Relaxed surfaces of CaAgI3 (R-3)

Miller indices refer to the conventional cell with roughly a = 7.7 Å, c = 21.3 Å. A slab's termination, or an adsorbate's site, needn't be the most stable one. Unless it was free, the lattice is the bulk crystal's, which may come from another functional.

A (2-1-13) slab (8 Ag, 8 Ca and 24 I atoms), relaxed in r2SCAN with the first 18 atoms held:
40
Lattice="8.3366 0 0 3.6024 12.931 0 0 0 28.3376" pbc="T T F"
I 8.596 6.901 12.112
I 7.443 2.465 12.258
I 9.903 11.275 12.267
Ca 4.356 12.721 12.404
Ca 1.717 4.166 12.539
I 3.364 1.491 12.686
I 4.506 5.612 12.677
I 5.813 9.986 12.831
Ag 8.632 9.208 14.04
Ag 5.778 0.713 14.298
I 3.862 12.865 15.506
I 1.566 4.308 15.661
I 2.709 8.429 15.652
Ca 4.356 5.754 15.798
Ca 5.32 10.13 15.934
I 6.966 7.455 16.08
I 8.109 11.576 16.071
I 5.813 3.019 16.225
I 5.287 0.777 8.118
I 6.494 5.149 8.218
I 7.601 9.538 8.435
I 3.288 8.339 8.717
Ca 8.907 6.898 9.111
Ca 10.114 11.041 9.22
I 4.513 12.597 9.291
I 2.128 4.08 9.351
Ag 6.573 2.738 9.634
Ag 3.22 1.329 9.871
Ag 4.363 5.937 9.87
Ag 1.709 3.983 18.467
Ag 2.853 8.591 18.467
Ag 7.837 7.182 18.704
I 3.945 5.84 18.986
I 5.162 10.254 19.046
Ca 7.898 11.81 19.118
Ca 5.502 3.022 19.227
I 2.785 1.581 19.62
I 6.808 0.383 19.903
I 7.915 4.771 20.12
I 9.123 9.143 20.22

A (01-15) slab (6 Ag, 6 Ca and 18 I atoms), relaxed in r2SCAN with the first 12 atoms held:
30
Lattice="7.75 0 0 3.875 13.2139 0 0 0 26.3138" pbc="T T F"
I 2.646 8.361 11.083
I 1.229 1.021 11.658
Ag 7.75 3.887 12.193
I 6.344 6.543 12.226
Ca 7.75 9.33 12.443
I 8.99 12.174 12.955
I 2.635 4.741 13.359
Ca 3.875 7.585 13.871
I 5.281 10.371 14.088
Ag 3.875 13.028 14.121
I 6.521 2.679 14.656
I 8.979 8.554 15.231
I 2.596 0.93 7.511
I 10.263 12.312 8.454
Ca 7.82 1.811 8.868
I 8.569 4.755 8.974
I 6.653 10.314 9.713
Ca 7.757 13.174 10.111
Ag 3.932 10.648 10.188
I 5.278 2.735 10.533
Ag 2.623 3.675 10.688
Ag 5.127 0.026 15.626
I 2.472 0.966 15.781
Ag 7.693 6.266 16.126
Ca 3.868 3.741 16.203
I 4.972 6.601 16.601
I 10.806 12.16 17.34
Ca 7.68 1.889 17.445
I 1.362 4.603 17.86
I 5.154 2.771 18.803
